Relaxed point defects in ZrS (C2/m)

Each is one defect in a periodic cell, named by the atoms that it adds and removes. Nearby atoms may have rearranged, and its site needn't be the most stable one. Unless it was free, the lattice is the bulk crystal's, which may come from another functional.

One interstitial He atom (HeS25Zr25), relaxed in r2SCAN with the lattice free:
51
Lattice="5.7017 -7.7459 -0.0633 -7.9161 -2.5729 6.8366 -1.2547 2.5772 -13.4916" pbc="T T T"
Zr 2.309 -2.557 -12.151
S -0.127 -2.557 -11.358
Zr -0.107 0.021 -11.199
Zr 3.369 -5.14 -10.156
Zr -2.331 -2.559 -10.095
Zr 1.147 -2.556 -9.053
Zr -4.551 0.033 -8.975
S 1.159 -5.135 -8.908
Zr -1.273 -5.14 -8.107
Zr -1.274 0.021 -8.097
S -1.112 -2.559 -7.784
S -6.83 0.026 -7.712
S -3.435 -5.2 -6.705
He -3.443 -2.558 -6.708
S -3.444 0.088 -6.706
S -0.047 -5.134 -5.701
S -0.05 0.023 -5.699
S -5.766 -2.548 -5.629
Zr 0.099 -2.556 -5.362
Zr -5.607 0.033 -5.303
S -2.337 -7.719 -4.566
S 3.361 -5.137 -4.624
S -2.311 -2.555 -4.51
Zr -2.324 -5.141 -4.437
Zr -2.333 0.029 -4.443
Zr 1.148 -5.133 -3.38
Zr -4.55 -2.548 -3.317
Zr -1.084 -7.72 -2.252
Zr -1.072 -2.56 -2.221
S -1.057 -5.14 -2.124
S -6.754 -2.551 -2.054
S -1.069 0.024 -2.132
Zr 2.207 -7.717 -1.377
Zr -3.483 -5.136 -1.31
S 2.343 -5.136 -1.059
S -3.361 -7.717 -0.996
S -3.366 -2.553 -0.992
S 0.039 -7.715 0.008
S 0.041 -2.551 0.027
S -5.667 -5.133 0.052
S 3.439 -7.714 1.011
S -2.258 -5.131 1.07
Zr -2.131 -7.714 1.393
Zr -2.143 -2.548 1.39
S -4.568 -2.545 2.205
Zr 1.164 -7.71 2.268
Zr -4.552 -5.125 2.297
Zr -6.774 -2.552 3.459
Zr -3.289 -7.715 4.522
S -3.316 -5.13 4.588
Zr -5.724 -5.129 5.444
